Relaxed point defects in BiInNa2S4 (P2/c)

Each is one defect in a periodic cell, named by the atoms that it adds and removes. Nearby atoms may have rearranged, and its site needn't be the most stable one. Unless it was free, the lattice is the bulk crystal's, which may come from another functional.

One S vacancy (Bi6In6Na12S23, charge +2), relaxed in r2SCAN+rVV10:
47
Lattice="-2.1944 -7.8713 6.4058 7.0259 -7.8713 0.012 4.8315 7.8713 6.4178" pbc="T T T"
Bi 6.57 -6.854 1.576
Na 2.943 -4.939 1.593
Na 2.964 -0.974 1.592
S 0.604 -1.059 3.1
S 7.495 -4.785 3.18
S 0.452 -4.807 3.265
S 4.239 -3.115 3.271
S 4.251 1.07 3.316
S 4.287 -6.919 3.429
In 5.26 -12.945 4.584
Na 1.941 -2.95 4.727
Bi 5.388 -8.813 4.789
Na 1.852 -6.882 4.826
Na 8.905 -2.971 4.823
Bi 5.38 -1.003 4.843
Na 1.877 1.019 4.805
In 5.382 2.971 4.812
In 5.417 -4.875 4.89
S 6.537 -6.763 6.318
S -0.516 -6.635 6.293
S 6.533 1.05 6.334
S 3.414 -12.584 6.39
S 3.237 -4.812 6.431
S 6.42 -3.024 6.44
S 3.279 3.037 6.401
S 6.422 4.824 6.43
S 3.15 -8.974 6.508
S 3.152 -1.089 6.487
S 10.184 -1.078 6.511
Bi 4.277 -6.847 8.026
Na 7.8 -4.881 8.014
In 4.312 -2.995 8.044
Na 7.812 -1.017 8.021
Bi 4.298 0.986 7.992
In 4.289 4.904 7.998
Na 7.85 -8.756 8.066
Na 0.796 -4.971 8.112
In 4.028 -10.812 8.172
S 5.443 -9.052 9.405
S 5.433 -1.094 9.522
S 2.16 -3.004 9.602
S 9.218 -3.034 9.639
S 8.991 -6.86 9.651
S 5.315 -4.856 9.658
Na 6.687 -6.913 11.224
Na 6.701 -2.955 11.203
Bi 3.194 -1.073 11.208

One S vacancy (Bi6In6Na12S23, charge -2), loosely relaxed in r2SCAN+rVV10:
47
Lattice="-2.1944 -7.8713 6.4058 7.0259 -7.8713 0.012 4.8315 7.8713 6.4178" pbc="T T T"
Bi 6.478 -6.83 1.62
Na 3.024 -4.905 1.577
Na 2.957 -1.074 1.624
S 0.65 -4.874 3.008
S 4.476 -3.083 3.191
S 0.559 -1.2 3.156
S 4.194 1.058 3.335
S 4.299 -6.904 3.406
S 7.593 -5.037 3.398
Na 2.037 -3.029 4.635
Na 1.829 -6.855 4.762
In 5.41 -4.942 4.825
Na 8.865 -2.957 4.81
Bi 5.404 -1.038 4.8
In 5.347 2.983 4.804
Bi 5.297 -9.147 4.864
Na 1.836 0.867 4.867
In 5.511 -12.514 4.966
S 6.507 1.115 6.311
S 2.985 -8.82 6.364
S -0.43 -6.899 6.418
S 6.484 -6.869 6.396
S 3.214 -4.836 6.402
S 6.399 -3.066 6.43
S 3.221 3.045 6.39
S 6.393 4.845 6.366
S 3.118 -12.834 6.472
S 3.048 -1.146 6.504
S 10.193 -1.075 6.477
In 4.629 -10.857 7.862
Na 7.76 -0.882 7.929
Bi 4.248 -6.934 7.988
Na 7.756 -4.922 8.028
In 4.23 -2.966 7.999
Bi 4.285 1.046 8.024
In 4.264 4.894 7.993
Na 0.723 -4.967 8.073
Na 7.813 -8.691 8.183
S 9.022 -2.842 9.38
S 5.419 -1.076 9.476
S 5.246 -4.802 9.595
S 2.09 -3.019 9.587
S 5.497 -8.712 9.754
S 9.119 -6.661 9.753
Na 6.702 -2.996 11.214
Bi 3.19 -0.919 11.245
Na 6.733 -6.784 11.256

One S vacancy (Bi6In6Na12S23, charge +1, atomic moments summing to 0.6 μB), relaxed in r2SCAN+rVV10:
47
Lattice="-2.1944 -7.8713 6.4058 7.0259 -7.8713 0.012 4.8315 7.8713 6.4178" pbc="T T T"
Na 2.975 -4.942 1.605
Na 2.956 -0.958 1.603
Bi 6.474 -6.863 1.658
S 0.606 -1.071 3.116
S 0.459 -4.806 3.244
S 7.516 -4.777 3.155
S 4.28 -6.797 3.331
S 4.255 -3.065 3.266
S 4.246 1.086 3.315
In 5.28 -12.921 4.628
Na 1.891 -6.881 4.798
In 5.374 -4.945 4.823
Na 1.918 -2.956 4.755
Na 8.905 -2.971 4.82
Bi 5.376 -1.014 4.829
Na 1.868 1.022 4.803
In 5.38 2.985 4.808
Bi 5.536 -9.039 4.968
S 6.54 -6.784 6.325
S -0.504 -6.656 6.276
S 6.527 1.073 6.329
S 3.377 -12.602 6.384
S 3.228 -4.815 6.429
S 6.399 -3.058 6.405
S 3.271 3.042 6.399
S 6.424 4.831 6.434
S 3.154 -8.977 6.521
S 3.145 -1.084 6.491
S 10.173 -1.081 6.511
Na 7.819 -8.783 8.038
Bi 4.274 -6.847 8.014
Na 7.795 -4.887 8.02
In 4.303 -2.989 8.028
Na 7.823 -1.004 8.04
Bi 4.3 0.997 7.993
In 4.289 4.908 8.003
In 4.054 -10.811 8.14
Na 0.795 -4.944 8.066
S 5.433 -9.027 9.442
S 5.431 -1.091 9.512
S 5.313 -4.843 9.649
S 2.159 -3.001 9.598
S 9.222 -3.046 9.644
S 9.002 -6.854 9.66
Na 6.682 -6.888 11.224
Na 6.707 -2.943 11.202
Bi 3.198 -1.031 11.224

One S vacancy (Bi6In6Na12S23, charge -1, atomic moments summing to 0.7 μB), loosely relaxed in r2SCAN+rVV10:
47
Lattice="-2.1944 -7.8713 6.4058 7.0259 -7.8713 0.012 4.8315 7.8713 6.4178" pbc="T T T"
Bi 6.475 -6.857 1.624
Na 2.983 -4.929 1.595
Na 2.95 -1.036 1.613
S 0.569 -4.856 3.111
S 4.463 -3.084 3.157
S 0.574 -1.167 3.157
S 7.576 -4.934 3.288
S 4.211 1.083 3.313
S 4.296 -6.898 3.414
Na 2.048 -3.011 4.638
Na 1.847 -6.869 4.801
In 5.417 -4.925 4.812
Na 8.88 -2.96 4.814
Bi 5.404 -1.031 4.796
Na 1.842 0.934 4.828
In 5.359 2.985 4.814
Bi 5.358 -9.084 4.916
In 5.43 -12.573 4.951
S 6.513 1.089 6.314
S 3.109 -12.833 6.442
S 3.026 -8.87 6.417
S -0.468 -6.845 6.385
S 6.513 -6.826 6.371
S 3.229 -4.817 6.397
S 6.41 -3.054 6.423
S 3.231 3.043 6.399
S 6.402 4.837 6.396
S 3.087 -1.119 6.488
S 10.176 -1.087 6.5
In 4.457 -10.875 7.843
Bi 4.259 -6.892 7.986
Na 0.739 -4.936 8.038
Na 7.775 -4.903 8.036
In 4.248 -2.962 7.999
Na 7.782 -0.936 7.987
Bi 4.282 1.034 8.023
In 4.276 4.895 8.004
Na 7.852 -8.688 8.15
S 9.092 -2.921 9.503
S 5.419 -1.082 9.503
S 5.473 -8.833 9.617
S 5.262 -4.816 9.604
S 2.112 -3.015 9.587
S 9.111 -6.683 9.77
Na 6.696 -6.848 11.232
Na 6.691 -2.995 11.219
Bi 3.188 -0.955 11.247

One Na vacancy (Bi6In6Na11S24, charge -1), loosely relaxed in r2SCAN+rVV10:
47
Lattice="-2.1944 -7.8713 6.4058 7.0259 -7.8713 0.012 4.8315 7.8713 6.4178" pbc="T T T"
Bi 6.473 -6.856 1.595
Na 2.946 -4.909 1.604
Na 2.964 -0.983 1.614
S 0.596 -1.092 3.116
S 0.5 -4.818 3.202
S 7.499 -4.836 3.213
S 4.346 -3.051 3.202
S 4.217 -6.792 3.286
S 4.221 1.088 3.298
In 5.382 -12.756 4.822
Bi 5.393 -8.884 4.84
Na 1.857 -6.868 4.807
In 5.36 -4.897 4.822
Na 8.918 -2.953 4.766
Bi 5.373 -1.014 4.82
In 5.389 2.979 4.805
Na 1.848 -2.941 4.865
Na 1.861 0.962 4.852
S -0.488 -6.802 6.334
S 6.487 -6.728 6.279
S 6.536 1.1 6.302
S 3.217 -12.716 6.426
S 6.377 -10.955 6.384
S 3.228 -4.829 6.406
S 6.42 -3.031 6.426
S 3.245 3.036 6.407
S 6.422 4.847 6.43
S 3.122 -8.964 6.493
S 3.133 -1.081 6.535
S 10.161 -1.096 6.507
In 4.295 -10.842 8.007
Bi 4.314 -6.885 8.009
Na 0.762 -4.865 8.01
Na 7.797 -4.936 8.013
In 4.262 -2.971 7.997
Na 7.795 -0.989 8.014
Bi 4.256 0.997 8.001
In 4.288 4.886 8.014
S 5.424 -8.973 9.497
S 5.435 -1.094 9.534
S 5.334 -4.84 9.609
S 2.193 -3.082 9.637
S 9.176 -3.013 9.595
S 9.116 -6.71 9.763
Na 6.702 -6.918 11.155
Na 6.707 -2.982 11.22
Bi 3.171 -1.015 11.205

One Bi vacancy (Bi5In6Na12S24, charge -3), loosely relaxed in r2SCAN+rVV10:
47
Lattice="-2.1944 -7.8713 6.4058 7.0259 -7.8713 0.012 4.8315 7.8713 6.4178" pbc="T T T"
Na 3.078 -4.961 1.585
Na 2.893 -0.934 1.592
S 0.597 -1.143 3.141
S 0.442 -4.842 3.18
S 4.32 -3.016 3.203
S 7.497 -4.77 3.263
S 4.242 1.084 3.296
S 4.182 -6.8 3.36
Bi 5.429 -8.808 4.669
In 5.406 -4.962 4.703
Na 1.787 1.002 4.66
Na 1.873 -6.897 4.816
Na 1.837 -2.99 4.795
Na 8.903 -2.977 4.814
Bi 5.383 -1.045 4.81
In 5.374 3.009 4.801
In 5.355 -12.796 4.936
S -0.459 -6.806 6.246
S 6.561 -6.797 6.345
S 6.518 1.109 6.32
S 3.24 -12.662 6.357
S 6.447 -10.91 6.441
S 3.285 -4.821 6.402
S 6.394 -3.039 6.432
S 3.256 3.012 6.4
S 6.43 4.834 6.428
S 3.12 -1.098 6.48
S 10.166 -1.148 6.472
S 3.146 -8.956 6.577
In 4.295 -10.995 7.98
Na 7.794 -8.892 8.024
Bi 4.292 -6.904 7.985
Na 0.658 -4.957 8.026
Na 7.793 -4.887 8.021
In 4.28 -2.976 8.03
Na 7.872 -0.93 8.027
Bi 4.281 1.011 8.033
In 4.281 4.989 8.016
S 5.429 -8.932 9.543
S 5.453 -1.103 9.491
S 2.159 -3.073 9.577
S 9.184 -3.029 9.597
S 9.041 -6.783 9.7
S 5.328 -4.828 9.651
Na 6.734 -2.941 11.239
Na 6.771 -6.867 11.347
Bi 3.137 -0.913 11.365

One Bi vacancy (Bi5In6Na12S24, charge -2, atomic moments summing to 0.6 μB), loosely relaxed in r2SCAN+rVV10:
47
Lattice="-2.1944 -7.8713 6.4058 7.0259 -7.8713 0.012 4.8315 7.8713 6.4178" pbc="T T T"
Na 3.088 -4.965 1.581
Na 2.898 -0.932 1.592
S 0.579 -1.137 3.145
S 0.439 -4.839 3.183
S 4.321 -3.022 3.203
S 7.494 -4.771 3.265
S 4.241 1.084 3.301
S 4.198 -6.823 3.373
Bi 5.428 -8.818 4.679
In 5.409 -4.959 4.71
Na 1.785 1.008 4.661
Na 1.872 -6.89 4.815
Na 1.846 -2.989 4.788
Na 8.901 -2.978 4.815
Bi 5.383 -1.049 4.808
In 5.376 3 4.806
In 5.343 -12.793 4.921
S -0.479 -6.814 6.233
S 6.548 -6.817 6.33
S 6.512 1.102 6.32
S 3.246 -12.654 6.357
S 6.446 -10.906 6.416
S 3.283 -4.82 6.405
S 6.4 -3.033 6.434
S 3.261 3.014 6.406
S 6.426 4.849 6.415
S 3.133 -1.096 6.476
S 10.186 -1.141 6.464
S 3.174 -8.952 6.558
In 4.297 -10.996 7.986
Na 7.796 -8.896 8.016
Bi 4.296 -6.893 7.994
Na 0.641 -4.958 8.043
Na 7.791 -4.89 8.022
In 4.282 -2.978 8.022
Na 7.862 -0.923 8.026
Bi 4.285 1.017 8.022
In 4.287 4.977 8.015
S 5.427 -8.936 9.543
S 5.424 -1.106 9.516
S 2.169 -3.051 9.6
S 9.184 -3.017 9.597
S 9.044 -6.803 9.712
S 5.322 -4.82 9.656
Na 6.735 -2.943 11.239
Na 6.769 -6.859 11.351
Bi 3.138 -0.919 11.357

One In vacancy (Bi6In5Na12S24, charge -3), loosely relaxed in r2SCAN+rVV10:
47
Lattice="-2.1944 -7.8713 6.4058 7.0259 -7.8713 0.012 4.8315 7.8713 6.4178" pbc="T T T"
Bi 6.463 -6.7 1.628
Na 3.063 -4.83 1.568
Na 3.026 -1.035 1.615
S 0.603 -1.113 3.072
S 4.222 -6.742 3.245
S 0.456 -4.84 3.183
S 4.241 -3.022 3.326
S 4.214 1.073 3.319
S 7.555 -5.008 3.376
Bi 5.429 -1.104 4.712
Na 1.877 -6.817 4.781
In 5.371 -4.866 4.755
Na 1.878 -2.979 4.802
Na 8.858 -2.976 4.756
Na 1.847 0.9 4.826
In 5.404 2.95 4.815
In 5.35 -12.727 4.885
Bi 5.367 -8.958 4.912
S 3.206 -12.828 6.282
S 6.537 -10.907 6.283
S -0.478 -6.78 6.299
S 3.059 -8.763 6.358
S 6.504 -6.834 6.371
S 3.267 -4.842 6.434
S 6.447 -3.049 6.442
S 6.538 1.141 6.36
S 3.25 3.036 6.403
S 6.419 4.846 6.412
S 10.168 -1.142 6.499
S 3.116 -1.102 6.553
Na 7.722 -8.939 8.016
Bi 4.277 -6.995 7.992
Na 0.672 -4.863 8.035
Na 7.775 -4.933 8.033
In 4.276 -2.998 7.997
Na 7.811 -0.964 8.01
Bi 4.292 0.996 7.989
In 4.291 4.923 8.029
S 5.435 -1.099 9.516
S 5.306 -4.79 9.631
S 2.146 -3.053 9.628
S 9.154 -3.039 9.597
S 5.497 -8.803 9.667
S 9.082 -6.799 9.688
Na 6.701 -6.868 11.231
Bi 3.159 -0.979 11.246
Na 6.738 -2.96 11.298

One interstitial S atom (Bi6In6Na12S25, charge -2), loosely relaxed in r2SCAN+rVV10:
49
Lattice="-2.1944 -7.8713 6.4058 7.0259 -7.8713 0.012 4.8315 7.8713 6.4178" pbc="T T T"
Na 2.98 -4.885 1.635
Na 2.863 -1.205 1.573
Bi 6.871 -6.837 1.757
S 2.18 1.036 2.64
S 0.278 -1.432 3.068
S 0.403 -4.87 3.152
S 7.177 -4.523 3.213
S 4.15 -6.778 3.325
S 4.151 -2.892 3.26
S 4.763 1.127 3.529
In 5.166 -12.72 4.71
Bi 5.25 -8.873 4.738
Na 8.943 -3.078 4.734
Na 1.841 -6.867 4.81
In 5.224 -4.883 4.771
Na 1.791 -2.993 4.8
Bi 5.515 -1.065 4.857
In 5.6 3.016 4.881
Na 2.015 0.851 5.148
S -0.673 -6.715 5.938
S 6.564 -6.871 6.149
S 3.126 -12.658 6.341
S 6.297 -10.906 6.372
S 3.248 -4.859 6.429
S 10.097 -1.182 6.394
S 3.277 2.961 6.354
S 6.395 4.857 6.404
S 6.434 -3.162 6.473
S 3.201 -1.189 6.497
S 6.622 1.048 6.48
S 3.021 -8.868 6.598
Na 0.835 -4.771 7.784
In 4.072 -10.811 7.914
Na 7.786 -8.951 7.929
Na 7.786 -5.005 7.923
In 4.069 4.811 7.917
In 4.351 -3.019 8.04
Na 7.826 -0.978 8.014
Bi 4.443 -6.884 8.079
Bi 4.332 0.961 8.064
S 5.511 -8.963 9.506
S 2.196 -3.155 9.541
S 8.964 -3.1 9.546
S 5.437 -1.103 9.53
S 8.94 -6.878 9.563
S 5.495 -4.816 9.614
Bi 3.026 -1.01 11.122
Na 6.671 -2.912 11.245
Na 6.728 -6.902 11.292

One interstitial S atom (Bi6In6Na12S25, charge -1, atomic moments summing to 0.7 μB), loosely relaxed in r2SCAN+rVV10:
49
Lattice="-2.1944 -7.8713 6.4058 7.0259 -7.8713 0.012 4.8315 7.8713 6.4178" pbc="T T T"
Na 2.851 -1.213 1.536
Na 2.954 -4.908 1.6
Bi 6.77 -6.833 1.7
S 2.452 1.077 2.703
S 0.357 -1.349 3.098
S 4.228 -6.772 3.247
S 0.409 -4.867 3.157
S 7.26 -4.598 3.239
S 4.201 -2.945 3.218
S 4.59 1.102 3.481
In 5.23 -12.763 4.732
Bi 5.267 -8.9 4.749
Na 1.871 -6.895 4.762
In 5.265 -4.889 4.771
Na 1.817 -2.994 4.778
Na 8.935 -3.006 4.77
Bi 5.454 -1.085 4.87
In 5.478 3.026 4.874
Na 1.907 0.89 5.177
S -0.604 -6.745 6.005
S 6.503 -6.849 6.22
S 3.194 -12.741 6.401
S 6.3 -10.894 6.357
S 3.243 -4.866 6.392
S 6.572 1.055 6.398
S 3.238 3.007 6.381
S 6.385 4.836 6.394
S 6.422 -3.127 6.461
S 3.165 -1.176 6.496
S 10.152 -1.1 6.477
S 3.029 -8.931 6.558
Na 0.816 -4.708 7.733
In 4.137 -10.827 7.955
Na 7.771 -8.938 7.97
Bi 4.372 -6.905 8.011
Na 7.758 -4.975 7.969
In 4.32 -3.024 8.026
Na 7.811 -0.983 7.999
Bi 4.314 0.97 8.016
In 4.139 4.841 7.953
S 5.457 -8.968 9.501
S 5.429 -1.115 9.515
S 8.973 -6.854 9.598
S 5.387 -4.85 9.619
S 2.171 -3.127 9.552
S 9.02 -3.097 9.574
Na 6.672 -2.981 11.248
Bi 3.091 -0.994 11.159
Na 6.706 -6.911 11.253

One interstitial Na atom (Bi6In6Na13S24, charge +1), loosely relaxed in r2SCAN+rVV10:
49
Lattice="-2.1944 -7.8713 6.4058 7.0259 -7.8713 0.012 4.8315 7.8713 6.4178" pbc="T T T"
Bi 6.469 -6.852 1.603
Na 2.984 -4.912 1.562
Na 2.875 -1.428 1.738
S 0.576 -1.094 3.13
S 0.44 -4.792 3.168
S 4.38 -3.08 3.241
S 4.261 -6.768 3.284
S 7.489 -4.836 3.267
S 4.267 1.112 3.338
Na 1.793 -6.857 4.347
In 5.329 -12.719 4.774
Bi 5.367 -8.884 4.824
In 5.387 -4.911 4.849
Na 1.853 -3.011 4.842
Bi 5.387 -1.019 4.848
Na 1.903 0.976 4.793
In 5.39 2.967 4.833
Na 8.905 -2.973 4.88
S -0.563 -6.713 6.234
S 6.598 -6.783 6.344
S 6.529 1.085 6.329
S 3.241 -12.711 6.409
S 6.393 -10.891 6.41
S 3.299 -4.838 6.426
S 6.423 -3.045 6.431
S 3.244 3.044 6.399
S 6.402 4.823 6.394
S 3.145 -9.005 6.547
S 3.152 -1.103 6.476
S 10.168 -1.074 6.516
Na 1.784 -6.869 7.148
In 4.275 -10.876 8.022
Na 7.847 -8.86 8.007
Na 7.838 -4.87 8.018
In 4.3 -2.98 8.001
Na 7.789 -1.008 7.982
Bi 4.248 1.019 7.97
In 4.266 4.916 7.986
Bi 4.58 -6.878 8.128
Na 0.554 -4.616 8.219
S 5.419 -1.114 9.506
S 5.504 -8.999 9.555
S 2.203 -3.032 9.614
S 9.165 -2.993 9.61
S 9.051 -6.773 9.7
S 5.374 -4.825 9.661
Na 6.719 -2.944 11.243
Bi 3.181 -1.003 11.2
Na 6.728 -6.883 11.268

One interstitial Bi atom (Bi7In6Na12S24, charge +5), loosely relaxed in r2SCAN+rVV10:
49
Lattice="-2.1944 -7.8713 6.4058 7.0259 -7.8713 0.012 4.8315 7.8713 6.4178" pbc="T T T"
Na 2.639 -0.768 1.465
Na 2.923 -4.923 1.588
Bi 6.228 -7.195 1.668
S 0.534 -4.831 3.105
S 0.41 -1.177 3.051
S 4.546 1.028 3.201
S 4.097 -6.817 3.322
S 3.943 -2.907 3.29
S 7.321 -5.655 4.274
In 5.454 -12.774 4.54
Na 1.654 -6.711 4.695
In 5.086 -4.666 4.659
Bi 5.213 -8.873 4.753
Na 1.859 -3.003 4.824
Na 2.318 0.581 4.762
In 5.493 2.963 4.845
Na 8.845 -3.141 4.925
Bi 5.522 -1.036 4.978
S 6.883 -6.8 6.001
S 6.693 -10.825 6.178
S 2.817 -8.514 6.28
S 6.622 1.027 6.339
S 3.34 2.943 6.317
S -0.633 -6.48 6.416
S 6.415 -3.091 6.439
S 6.464 4.841 6.396
S 3.404 -4.874 6.45
S 3.293 -1.186 6.507
S 10.085 -1.153 6.496
S 3.445 -12.33 6.703
Na 1.377 -5.12 7.924
Na 7.888 -4.939 7.94
In 4.289 4.772 7.9
Bi 5.675 -12.104 8.035
In 3.265 -10.125 7.954
Na 7.927 -8.913 7.987
Bi 4.448 -6.758 8.003
Na 7.734 -1.049 8.04
Bi 4.318 0.986 8.013
In 4.414 -2.941 8.111
S 5.339 -9.539 9.238
S 5.404 -4.859 9.642
S 9.157 -3.059 9.597
S 2.194 -3.027 9.62
S 5.423 -1.068 9.595
S 9.061 -6.797 9.684
Na 6.757 -6.914 11.195
Na 6.721 -2.916 11.151
Bi 3.187 -1.075 11.156

One interstitial Bi atom (Bi7In6Na12S24, charge +3), loosely relaxed in r2SCAN+rVV10:
49
Lattice="-2.1944 -7.8713 6.4058 7.0259 -7.8713 0.012 4.8315 7.8713 6.4178" pbc="T T T"
Na 3.084 -1.326 1.435
Bi 6.116 -6.876 1.459
Na 2.876 -4.934 1.615
S 1.048 -0.375 2.989
S 0.384 -4.743 3.189
S 7.302 -4.749 3.223
S 4.341 -3.067 3.203
S 4.14 -6.794 3.291
S 4.375 0.897 3.518
Na 1.892 -2.736 4.382
In 5.229 -12.71 4.738
Bi 5.347 -8.823 4.784
Na 1.789 -6.835 4.78
Na 8.863 -3.045 4.825
In 5.268 -4.955 4.863
Bi 5.461 -1.192 4.948
In 5.459 2.874 4.931
Na 1.908 0.785 5.269
S -0.646 -6.789 6.147
S 3.101 -12.652 6.344
S 6.205 -10.904 6.347
S 3.199 -8.91 6.346
S 6.46 -6.806 6.364
S 3.256 -4.944 6.413
S 6.524 0.996 6.405
S 3.191 2.894 6.356
S 6.443 -3.18 6.481
S 10.067 -1.162 6.542
S 6.314 4.806 6.481
S 3.116 -1.26 6.646
Na 1.47 -3.37 7.265
In 4.093 4.698 7.857
In 4.173 -10.811 7.951
Bi 4.328 -6.902 8.052
Na 7.794 -4.95 8.079
In 4.412 -3.072 8.115
Na 7.697 -1.042 8.062
Bi 4.271 0.933 8.074
Na 7.687 -8.591 8.155
Bi 0.153 -5.981 8.55
S 5.384 -9.035 9.554
S 9.157 -2.977 9.551
S 5.376 -1.137 9.608
S 9.03 -6.798 9.745
S 5.331 -4.912 9.686
S 2.155 -3.223 9.732
Na 6.635 -6.944 11.226
Na 6.689 -2.97 11.166
Bi 3.097 -1.119 11.195

One interstitial Bi atom (Bi7In6Na12S24, charge +4, atomic moments summing to 0.7 μB), loosely relaxed in r2SCAN+rVV10:
49
Lattice="-2.1944 -7.8713 6.4058 7.0259 -7.8713 0.012 4.8315 7.8713 6.4178" pbc="T T T"
Na 2.637 -0.746 1.546
Bi 6.286 -7.08 1.65
Na 2.939 -4.891 1.573
S 0.381 -1.133 3.046
S 0.538 -4.825 3.054
S 4.15 -6.742 3.277
S 4.155 -3.095 3.408
S 4.341 0.919 3.412
S 7.556 -5.426 3.679
In 5.47 -12.732 4.515
Bi 5.189 -8.824 4.729
Na 1.705 -6.692 4.664
Na 1.988 -3.04 4.746
In 5.4 -4.931 4.887
Na 8.848 -3.12 4.898
In 5.407 2.914 4.854
Bi 5.464 -1.076 4.972
Na 2.024 0.669 4.97
S 6.772 -10.677 5.909
S 2.769 -8.533 6.322
S 6.508 -6.89 6.341
S -0.595 -6.454 6.376
S 10.091 -1.13 6.444
S 6.596 1.035 6.355
S 3.281 2.959 6.367
S 6.423 4.837 6.401
S 3.401 -4.887 6.472
S 6.474 -3.133 6.488
S 3.291 -1.209 6.501
S 3.565 -12.297 6.66
Bi 5.859 -11.899 7.933
Na 7.886 -8.839 7.945
In 4.227 4.828 7.894
In 3.238 -10.166 7.98
Bi 4.408 -6.813 8.046
Na 1.401 -5.328 7.996
Na 7.843 -4.988 7.989
Na 7.755 -1.039 8.022
Bi 4.338 0.983 8.011
In 4.401 -2.992 8.1
S 5.368 -9.495 9.183
S 9.121 -3.062 9.564
S 2.153 -3.044 9.594
S 5.424 -1.087 9.566
S 9.068 -6.793 9.706
S 5.347 -4.887 9.692
Na 6.731 -6.938 11.198
Na 6.702 -2.921 11.16
Bi 3.163 -1.086 11.158

One interstitial Bi atom (Bi7In6Na12S24, charge +2, atomic moments summing to 0.7 μB), loosely relaxed in r2SCAN+rVV10:
49
Lattice="-2.1944 -7.8713 6.4058 7.0259 -7.8713 0.012 4.8315 7.8713 6.4178" pbc="T T T"
Bi 6.275 -6.945 1.569
Na 2.919 -4.944 1.58
Na 2.905 -1.138 1.618
S 0.501 -1.112 3.102
S 0.4 -4.872 3.223
S 7.388 -4.75 3.229
S 4.345 -3.081 3.213
S 4.159 -6.776 3.266
S 4.334 0.943 3.474
Na 1.948 -2.995 4.437
In 5.236 -12.766 4.753
Bi 5.273 -8.911 4.771
Na 1.823 -6.907 4.784
In 5.251 -4.967 4.853
Na 8.889 -3.013 4.859
Bi 5.459 -1.15 4.914
Na 1.848 0.813 4.939
In 5.443 2.9 4.943
S -0.587 -6.816 6.21
S 6.191 -10.92 6.345
S 6.457 -6.81 6.301
S 3.154 -12.744 6.394
S 3.229 -4.892 6.425
S 6.437 -3.159 6.44
S 6.531 1 6.395
S 3.24 2.965 6.412
S 3.039 -8.945 6.514
S 3.145 -1.178 6.547
S 10.102 -1.114 6.526
S 6.376 4.804 6.468
Na 1.534 -3.082 7.212
In 4.148 -10.834 7.956
Bi 4.3 -6.942 8.034
Na 7.796 -4.961 8.026
Na 7.743 -1.043 8.035
Bi 4.262 0.968 8.046
In 4.22 4.839 8.018
Na 7.676 -8.472 8.125
In 4.444 -3.049 8.104
Bi 0.356 -5.549 8.342
S 5.408 -9.02 9.53
S 9.097 -3.053 9.578
S 5.405 -1.145 9.57
S 9.034 -6.815 9.742
S 5.306 -4.908 9.678
S 2.158 -3.133 9.729
Na 6.653 -2.997 11.245
Bi 3.133 -1.127 11.212
Na 6.661 -6.915 11.253

One interstitial In atom (Bi6In7Na12S24, charge +3), loosely relaxed in r2SCAN+rVV10:
49
Lattice="-2.1944 -7.8713 6.4058 7.0259 -7.8713 0.012 4.8315 7.8713 6.4178" pbc="T T T"
Bi 5.984 -6.882 1.402
Na 3.156 -1.524 1.467
Na 2.842 -4.941 1.602
In 1.856 1.046 2.403
S 0.757 -1.058 3.104
S 7.576 -4.883 3.213
S 0.458 -4.807 3.223
S 4.464 -3.171 3.182
S 4.126 -6.793 3.252
S 4.118 1.067 3.304
In 5.338 -12.712 4.745
Na 1.971 -2.985 4.738
Bi 5.353 -8.88 4.783
Na 1.848 -6.875 4.811
In 5.395 -4.954 4.832
Na 8.884 -3.013 4.787
Bi 5.402 -1.125 4.859
In 5.356 2.991 4.863
Na 1.912 0.882 5.376
S 3.152 -12.679 6.334
S 6.343 -10.885 6.35
S 6.484 1.051 6.268
S 3.18 -8.993 6.383
S 6.454 -6.78 6.388
S -0.424 -6.739 6.351
S 3.307 -4.87 6.358
S 6.434 -3.062 6.403
S 3.229 3.025 6.408
S 6.36 4.805 6.423
S 10.044 -1.124 6.469
S 3.16 -1.187 6.582
Na 1.057 -4.455 7.7
In 4.307 -10.83 7.965
Bi 4.27 -6.897 7.975
In 4.315 -3.014 8.042
Na 7.69 -1.044 8.003
Bi 4.307 0.994 8.04
In 4.248 4.834 7.966
Na 7.784 -8.855 8.09
Na 7.78 -4.899 8.078
S 5.397 -9.01 9.509
S 5.235 -4.886 9.618
S 9.196 -2.978 9.574
S 5.401 -1.094 9.564
S 2.167 -3.014 9.673
S 9.093 -6.769 9.76
Na 6.627 -6.918 11.109
Na 6.654 -2.979 11.13
Bi 3.188 -1.039 11.195

One interstitial In atom (Bi6In7Na12S24, charge +1), loosely relaxed in r2SCAN+rVV10:
49
Lattice="-2.1944 -7.8713 6.4058 7.0259 -7.8713 0.012 4.8315 7.8713 6.4178" pbc="T T T"
Na 3.083 -1.279 1.418
Bi 6.207 -6.795 1.45
Na 2.948 -4.799 1.584
Na 1.963 1.086 2.482
S 0.609 -1.065 3.033
S 4.405 -2.918 3.143
S 4.189 -6.697 3.199
S 0.523 -4.757 3.194
S 7.475 -4.739 3.219
S 4.353 1.112 3.39
Bi 5.393 -8.782 4.731
Na 1.969 -2.85 4.694
In 5.41 -12.679 4.755
Na 1.889 -6.811 4.781
In 5.468 -4.798 4.785
Na 8.934 -2.922 4.767
Bi 5.469 -0.964 4.848
In 5.434 3.046 4.812
Na 1.997 1.036 5.268
S -0.479 -6.712 6.241
S 3.25 -12.6 6.344
S 6.424 -10.75 6.338
S 6.557 -6.746 6.337
S 3.359 -4.755 6.288
S 6.59 1.17 6.317
S 3.188 -8.891 6.436
S 3.301 3.137 6.392
S 6.421 4.893 6.36
S 6.513 -2.972 6.454
S 3.211 -1.073 6.517
S 10.121 -1.017 6.457
In 1.021 -4.539 7.733
In 4.311 -10.75 7.982
Na 7.845 -8.742 8.032
Bi 4.357 -6.834 7.981
Na 7.824 -4.822 8.027
In 4.41 -2.89 8.003
Na 7.787 -0.928 7.99
Bi 4.376 1.088 8.01
In 4.308 4.956 7.973
S 5.48 -8.883 9.484
S 5.468 -1 9.537
S 5.331 -4.767 9.592
S 9.217 -2.961 9.584
S 2.217 -2.931 9.56
S 9.115 -6.69 9.689
Na 6.706 -6.804 11.141
Na 6.733 -2.899 11.145
Bi 3.223 -0.901 11.192
